Relaxed structures from a DFT study of interstitial H near the interface of amorphous Al2O3 on amorphous InGaZn4O7

They can include metastable forms and reference structures, such as a clean host or a free molecule. Learned potentials proposed many of the starting structures, and made any amorphous part.

A periodic cell (Al104Ga22HIn22O310Zn88, charge -1), relaxed in HSE06:
547
Lattice="11 11 0 -11 11 0 0 0 25.5228" pbc="T T T"
Zn 3.57 4.396 0.029
Al -7.387 12.348 0.024
Al 3.618 12.351 0.038
Zn 3.565 15.382 0.044
Zn 0.554 1.342 0.183
O -2.427 7.787 0.176
Zn 0.554 12.342 0.191
O -5.486 14.879 0.159
O 5.51 14.866 0.173
O -2.44 18.757 0.164
Al -0.309 4.599 0.329
Al -0.314 15.587 0.324
Zn 2.245 17.963 0.346
Zn 2.247 6.979 0.353
Zn -0.472 7.925 0.422
Zn -5.91 8.646 0.365
Zn 5.092 8.638 0.36
Zn -0.481 18.902 0.427
Ga -4.356 11.514 0.493
Ga 6.65 11.498 0.489
O -3.992 9.748 0.567
O 7.004 9.727 0.561
In -3.423 16.826 0.645
In -3.413 5.845 0.668
O -7.8 8.839 0.766
O 3.204 8.846 0.764
O 3.003 5.619 1.416
O -4.987 7.217 1.42
O 6.017 7.2 1.412
Zn -2.376 13.299 1.429
Zn 8.625 13.293 1.419
O 2.998 16.612 1.424
O -7.045 12.858 1.684
O 3.955 12.866 1.696
O -0.559 1.554 1.829
O -0.564 12.554 1.837
O -3.224 3.978 2.058
O -0.124 4.487 2.11
O 0.875 7.607 2.086
In -3.247 8.467 2.103
In 7.748 8.451 2.1
O -4.131 12.37 2.103
O 6.875 12.356 2.1
O -3.229 14.991 2.054
O -0.133 15.479 2.109
O 0.865 18.599 2.088
In -5.285 14.2 2.259
In 5.723 14.191 2.263
Zn 4.47 6.523 2.374
Zn 4.465 17.524 2.372
O -2.348 6.591 2.544
O -2.324 17.594 2.55
Zn 1.374 5.707 2.565
Zn -8.64 8.9 2.605
Zn 2.373 8.907 2.608
Zn 1.361 16.704 2.567
Zn -0.26 10.898 2.816
Zn 10.732 10.893 2.805
O -1.458 9.365 2.947
O -1.466 20.363 2.939
O -9.315 10.684 3.02
O 1.691 10.687 3.03
Ga -7.946 11.957 3.041
Zn 0.345 2.799 3.146
Ga 3.059 11.96 3.051
Zn 0.342 13.798 3.152
O 4.87 4.876 3.31
O 4.874 15.874 3.304
Zn -0.502 7.7 3.529
Zn -0.522 18.688 3.53
In -2.055 4.825 3.627
O -7.209 7.911 3.615
O 3.801 7.913 3.613
O -4.04 9.583 3.631
O 6.954 9.568 3.632
In -2.06 15.827 3.635
O 2.186 2.45 3.788
O -6.592 11.018 3.833
O 4.414 11.01 3.832
Zn 6.321 11.631 3.845
O 2.184 13.451 3.797
Zn -4.689 11.647 3.85
O 1.965 5.46 4.437
Zn -5.716 8.942 4.426
Zn 5.284 8.938 4.448
O -5.448 13.545 4.359
O 5.55 13.534 4.358
O 1.955 16.46 4.441
In 3.442 3.853 4.646
Ga -2.357 10.005 4.591
Ga 8.637 9.991 4.589
In 3.438 14.867 4.633
O -0.785 3.399 4.674
O -0.79 14.39 4.682
Zn -5.246 5.717 4.831
O -0.721 11.149 4.795
O 10.264 11.149 4.783
Zn -5.247 16.713 4.84
O 0.926 8.366 4.85
O 0.906 19.36 4.858
O -1.036 6.301 5.009
O -1.039 17.285 5.027
Zn 2.614 7.309 5.07
Zn 2.599 18.316 5.072
O -3.419 5.016 5.265
Zn -10.025 10.296 5.263
Zn 1.001 10.303 5.267
O -3.325 11.423 5.348
O -3.421 16.011 5.278
O 7.667 11.4 5.361
O -4.654 7.367 5.552
O 6.346 7.362 5.569
In 0.391 4.829 5.726
Zn -6.745 11.469 5.721
Zn 4.288 11.495 5.709
In 0.387 15.823 5.74
O -2.075 8.62 5.773
O -2.08 19.602 5.765
Ga -2.88 6.853 5.891
Zn -1.572 12.546 5.93
Zn 9.418 12.537 5.927
Ga -2.883 17.844 5.923
O -6.347 15.625 6.092
O 4.645 15.636 6.083
O -5.92 9.738 6.182
O 5.067 9.738 6.208
O -8.592 11.221 6.198
O 2.438 11.243 6.188
In -4.542 14.214 6.185
In 6.453 14.221 6.173
In -0.258 7.925 6.585
In -0.273 18.907 6.598
O 1.816 3.589 6.658
O 1.808 14.596 6.684
O 3.269 7.713 6.834
O 3.232 18.73 6.845
Zn -4.377 10.804 6.894
Zn 6.636 10.778 6.923
Zn 1.53 1.663 7.032
O -5.626 12.456 7.017
O 5.4 12.451 7.018
Zn 1.542 12.672 7.022
O -2.799 13.456 7.144
O 8.198 13.469 7.126
Zn -5.69 8.133 7.225
Zn 5.367 8.131 7.253
O 0.567 6.159 7.409
O 0.776 9.484 7.407
Zn 2.842 9.589 7.406
O 0.554 17.148 7.429
O 0.709 20.494 7.423
Zn -8.246 9.585 7.451
O -0.297 1.485 7.574
O -0.278 12.466 7.587
O -2.264 6.889 7.706
O -2.255 17.888 7.74
Zn 4.712 5.111 7.98
Zn 4.688 16.113 7.98
Zn 2.346 6.778 8.218
O -4.717 15.036 8.201
O 6.263 15.043 8.18
Zn 2.333 17.768 8.239
O -4.265 9.646 8.427
O 6.772 9.593 8.445
Zn -1.281 2.866 8.542
Ga 1.99 3.831 8.518
O 5.63 6.741 8.546
O -5.396 6.763 8.534
Ga 1.974 14.835 8.549
Zn 0.086 10.818 8.611
Zn -6.755 12.175 8.584
Zn 4.259 12.182 8.571
Zn -1.28 13.839 8.554
Zn 0.016 21.839 8.618
Zn -3.687 5.609 8.839
Zn -4.01 13.349 8.809
Zn 7.015 13.368 8.786
O -7.174 10.292 8.918
O 3.861 10.297 8.916
O -8.439 13.109 8.863
O 2.571 13.109 8.871
Zn -3.665 16.607 8.888
Zn -0.728 5.721 8.96
Zn -0.731 16.704 8.992
O 3.131 5.118 9.098
In -2.732 8.478 9.088
O 3.123 16.122 9.114
In 8.344 8.479 9.195
O -2.186 4.471 9.338
O 0.421 4.009 9.421
O -2.184 15.431 9.401
O 0.404 15.006 9.451
O -1.48 10.05 9.589
O 9.489 10.136 9.676
O 2.384 7.719 9.842
O 2.294 18.745 9.835
O -5.306 12.366 9.936
O 5.71 12.411 9.915
O -2.428 12.965 10.049
Zn -5.336 10.212 10.094
Zn 5.711 10.234 10.089
O 8.572 13.052 10.067
O 1.183 10.919 10.238
O -9.844 10.976 10.205
O -0.497 7.115 10.276
O -0.581 18.095 10.322
O -3.454 7.056 10.397
Zn -5.477 7.264 10.409
Zn 5.558 7.26 10.407
O -3.435 18.055 10.457
In -8.176 9.601 10.683
In 2.872 9.583 10.678
Ga -2.454 11.263 10.705
Ga 8.571 11.387 10.825
In 2.201 12.649 10.946
In -8.865 12.681 10.959
Ga -2.556 3.683 11.108
Ga 1.147 7.219 11.071
Ga -2.545 14.601 11.117
Ga 1.071 18.258 11.092
Zn 3.499 5.062 11.232
O -6.271 8.818 11.246
O 4.788 8.825 11.242
Zn -0.235 9.787 11.272
O -3.798 10.252 11.303
O 6.627 14.91 11.341
Zn 3.454 16.094 11.322
Zn 0.427 4.396 11.391
O 7.174 10.413 11.371
Ga -5.592 13.411 11.431
Ga 5.432 13.485 11.372
O -7.297 14.147 11.424
O 3.722 14.169 11.439
O -4.355 14.816 11.397
Zn -0.227 20.979 11.357
Zn 0.399 15.368 11.458
Zn -2.001 6.937 11.707
O -1.379 4.937 11.844
O -7.588 11.284 11.832
O 3.548 11.285 11.768
O -6.047 6.14 11.947
O 4.948 6.13 11.928
Zn -1.99 17.932 11.861
O 1.23 8.778 12.034
O -1.411 15.883 11.969
O 1.679 16.751 12.043
O 1.211 19.845 12.008
O 1.746 5.744 12.066
O -1.253 11.213 12.085
O 9.825 11.466 12.143
O 0.731 13.561 12.064
O 0.75 2.662 12.163
O -1.586 19.735 12.609
O -1.575 8.597 12.653
Zn -4.513 5.317 12.773
Zn -4.557 16.265 12.789
O -2.523 2.651 12.883
Ga -0.716 12.701 12.918
O -2.285 13.671 12.869
Zn -6.327 7.822 13.013
Zn 4.762 7.833 12.985
Zn -3.227 9.582 13.036
Zn 7.748 9.601 13.028
Ga -0.795 1.996 13.123
O -5.425 12.565 13.103
O 5.663 12.651 13.111
Al -6.911 11.512 13.418
Al 4.155 11.542 13.377
O -2.986 6.242 13.619
O -2.947 17.213 13.557
Zn 0.047 8.587 13.69
Zn 0.046 19.731 13.662
Zn -1.309 5.322 13.802
Ga -1.694 15.565 13.839
O 3.035 7.55 13.892
O 2.958 18.482 13.925
Al 2.056 6.073 14.049
Zn 4.323 14.27 14.048
O -4.662 8.323 14.094
O 6.375 8.3 14.124
O 3.183 12.695 14.148
Ga 7.128 13.455 14.11
Zn -6.649 14.186 14.112
Al 1.856 17.027 14.056
Zn 1.588 2.713 14.153
Zn -3.809 13.428 14.174
Zn 1.558 13.741 14.183
O 2.876 15.542 14.212
O 0.25 17.914 14.19
O 2.754 4.43 14.259
O 0.275 6.678 14.26
O -6.786 9.956 14.344
O 4.251 10.003 14.319
O -7.828 12.638 14.32
O -4.932 15.131 14.333
O 6.215 15.099 14.329
O -0.446 3.772 14.395
O 0.14 12.309 14.422
O 0.036 15.168 14.366
O 0.181 1.301 14.454
O 7.208 10.638 14.616
O -3.753 10.608 14.654
O 1.248 9.681 14.803
Al 2.861 8.961 14.931
O -9.724 9.723 14.86
Al -3.36 18.276 14.936
Al -3.435 7.324 14.968
Al -8.167 8.89 14.957
H -2.579 15.1 15.005
Al -5.212 9.755 15.245
Al 5.797 9.754 15.256
Al -10.626 11.056 15.59
Al 0.381 11.055 15.563
O 7.799 12.91 15.761
O -1.897 18.891 15.797
O -1.996 7.867 15.855
O -3.112 12.874 15.925
Al -0.086 17.865 15.928
O 1.888 6.034 16.022
O -1.257 10.441 15.983
O 9.706 10.477 15.964
Al -2.851 11.181 16.026
Al 8.108 11.206 15.983
Al -5.11 15.775 16.036
O 1.465 16.768 15.998
Al -0.232 3.786 16.11
O 4.378 5.715 16.051
Al 0.255 6.708 16.078
Al 3.111 15.43 16.149
Al 5.926 15.794 16.056
O 4.362 16.754 16.072
Al 2.999 4.432 16.166
O -4.172 6.384 16.238
O -6.45 14.236 16.206
O 1.825 14.208 16.166
O 4.689 14.28 16.154
Al 0.266 15.263 16.157
O -4.057 17.339 16.25
O 1.497 3.283 16.285
O 5.334 11.186 16.549
O -0.859 5.443 16.6
O -7.873 8.335 16.597
O 3.181 8.463 16.58
O -5.701 11.155 16.562
O -1.047 16.535 16.566
O -4.745 8.871 16.712
O 6.337 8.898 16.714
O -3.578 4.178 16.987
Al -1.249 8.974 16.96
Al -1.275 20.038 16.981
O 0.348 8.204 17.051
O 0.97 11.534 17.057
O -10.161 11.593 17.116
Al -6.234 12.749 17.109
Al 4.815 12.804 17.128
O -3.737 15.116 17.095
O 0.299 19.235 17.065
O -1.157 2.907 17.252
O -0.321 14.074 17.295
Al 3.483 6.507 17.409
Al 1.444 13.121 17.52
Al 7.962 13.552 17.519
Al -2.572 16.396 17.474
Al 3.583 17.505 17.512
Al 1.591 2.034 17.561
Al -2.413 5.372 17.55
Al -3.285 13.473 17.578
O 7.727 11.012 17.727
Al -4.546 7.456 17.811
Al 6.404 7.489 17.829
Al 1.93 8.699 17.816
O -3.307 10.945 17.758
Al 1.88 19.614 17.833
O 3.253 12.587 17.91
O 3.07 4.745 17.955
Al -4.956 10.21 17.974
Al 6.053 10.27 17.97
O -7.761 12.516 17.968
O 3.108 15.77 17.954
O 6.184 13.346 18.212
O -4.944 13.26 18.288
O -5.927 6.576 18.511
O 4.992 6.614 18.453
O -3.18 6.604 18.568
O 2.394 7.23 18.622
O -3.271 17.604 18.605
O -1.489 9.445 18.661
O 2.435 18.204 18.663
O -1.535 20.444 18.685
O -8.837 10.016 18.828
O -2.062 12.917 18.787
O 2.205 10.051 18.859
O 1.076 2.977 18.95
Al -0.693 14.17 19.029
O -1.875 15.558 19.025
Al -0.808 3.083 19.11
O -1.806 4.592 19.112
O -4.944 8.815 19.118
O 5.984 8.861 19.095
O 8.787 12.909 19.085
O 1.295 13.89 19.14
Al 8.927 11.15 19.246
Al -2.035 11.164 19.18
Al -7.717 11.299 19.247
Al 3.269 11.42 19.21
O -5.969 11.062 19.326
O 5.046 11.159 19.307
Al 2.487 4.216 19.5
Al 2.569 15.164 19.508
Al 5.795 14.098 19.737
Al -5.356 14.123 19.751
O -4.504 4.697 20.081
O 1.124 5.319 20.09
Al -5.777 5.922 20.139
Al 5.179 5.958 20.079
Al -1.003 8.528 20.068
O -7.125 14.115 20.131
O 4.021 14.132 20.128
O -4.593 15.687 20.059
O 1.159 16.303 20.074
Al -2.809 16.604 20.12
Al -1.007 19.49 20.058
Al -2.796 5.638 20.158
O 0.72 8.43 20.182
O 0.719 19.402 20.168
Al 2.012 6.991 20.336
O -0.341 11.273 20.256
O 10.657 11.258 20.273
Al -9.851 10.138 20.426
Al 1.177 10.167 20.422
Al 2.028 17.952 20.353
O -1.661 7.015 20.478
O -3.221 10.942 20.534
O -1.654 17.972 20.455
O 3.562 5.592 20.642
Al -5.927 8.641 20.582
Al 5.027 8.661 20.569
O 7.743 10.822 20.56
O 3.596 16.578 20.669
Al 6.08 11.342 20.811
O -8.573 11.396 20.794
Al -4.915 11.354 20.814
O 2.443 11.436 20.792
O -0.519 14.059 20.904
O -0.483 3.035 20.957
O -7.658 8.334 20.99
O 3.307 8.344 20.982
O -5.162 13.062 21.146
O -5.122 7.16 21.232
O 5.839 7.177 21.195
O 5.948 13.057 21.163
Al 0.557 4.368 21.429
Al 0.59 15.336 21.396
O -1.522 9.213 21.633
Al -0.256 12.464 21.637
O -1.507 20.175 21.633
Al -0.265 1.431 21.675
O -5.66 9.994 21.664
O 5.299 10.003 21.656
Al -6.8 13.633 21.867
Al 4.299 13.634 21.853
O -2.617 5.56 22.031
O 2.205 14.771 22.05
O -2.633 16.535 22.004
O 2.175 3.766 22.054
O 1.835 6.651 22.143
O 1.852 17.644 22.148
Al -1.975 7.315 22.195
Al -2.588 10.547 22.207
Al 8.394 10.487 22.226
Al -1.98 18.285 22.173
O -10.073 10.074 22.367
O 0.936 10.101 22.363
Al 3.274 5.348 22.508
O 9.228 12.125 22.528
O -1.751 12.171 22.531
Al 3.291 16.33 22.521
Al -8.67 11.307 22.586
Al 2.347 11.342 22.57
Al 2.978 8.077 22.747
Al -8.005 8.062 22.752
O -7.07 12.144 22.786
O 3.968 12.157 22.773
O -6.304 15.08 22.826
O 4.731 15.079 22.837
O 1.058 1.62 22.933
O 1.062 12.645 22.91
O -0.199 15.798 22.944
O -0.215 4.827 22.969
O -3.357 7.918 23.049
O 7.633 7.915 23.011
O -4.148 11.343 23.01
O 6.846 11.306 23.038
Al -5.016 7.217 23.112
Al 5.968 7.219 23.079
O -6.778 6.82 23.189
O 4.206 6.831 23.167
Al -2.046 4.596 23.347
O -0.558 7.521 23.262
Al -2.034 15.579 23.318
O -0.567 18.48 23.255
Al -0.387 9.335 23.367
Al -5.924 10.577 23.377
Al 5.073 10.579 23.378
O -3.448 14.387 23.397
O 7.564 14.383 23.413
Al -0.391 20.294 23.368
O -7.742 9.84 23.477
O 3.255 9.858 23.478
Al 0.816 6.375 23.648
Al -3.091 12.675 23.561
Al 7.898 12.658 23.551
Al 0.819 17.351 23.641
Al 1.632 3.276 23.773
Al 1.64 14.274 23.762
O 8.967 9.934 23.886
O -2.035 9.976 23.879
Al -4.964 15.217 23.995
Al 6.05 15.213 24.023
O 2.272 5.101 24.089
O -5.243 8.88 24.088
O 5.754 8.866 24.078
O 2.279 16.093 24.095
O -4.459 5.873 24.241
O 1.936 7.882 24.216
O -4.478 16.878 24.213
O 1.936 18.869 24.213
Al -3.29 8.915 24.55
Al 7.697 8.885 24.541
O -8.003 13.742 24.766
O 3.003 13.734 24.762
Al -8.884 9.566 24.994
Al 2.121 9.583 24.993
O 0.379 3.17 25.093
O -1.922 4.76 25.126
O 0.299 9.555 25.077
O -5.952 11.421 25.074
O 5.044 11.412 25.086
O 0.388 14.163 25.093
O -1.921 15.748 25.102
O 0.294 20.527 25.078
O -2.976 12.49 25.281
O 8.026 12.476 25.275
O 0.343 6.168 25.415
O 0.343 17.152 25.41
O -8.831 11.319 25.479
O 2.174 11.327 25.498
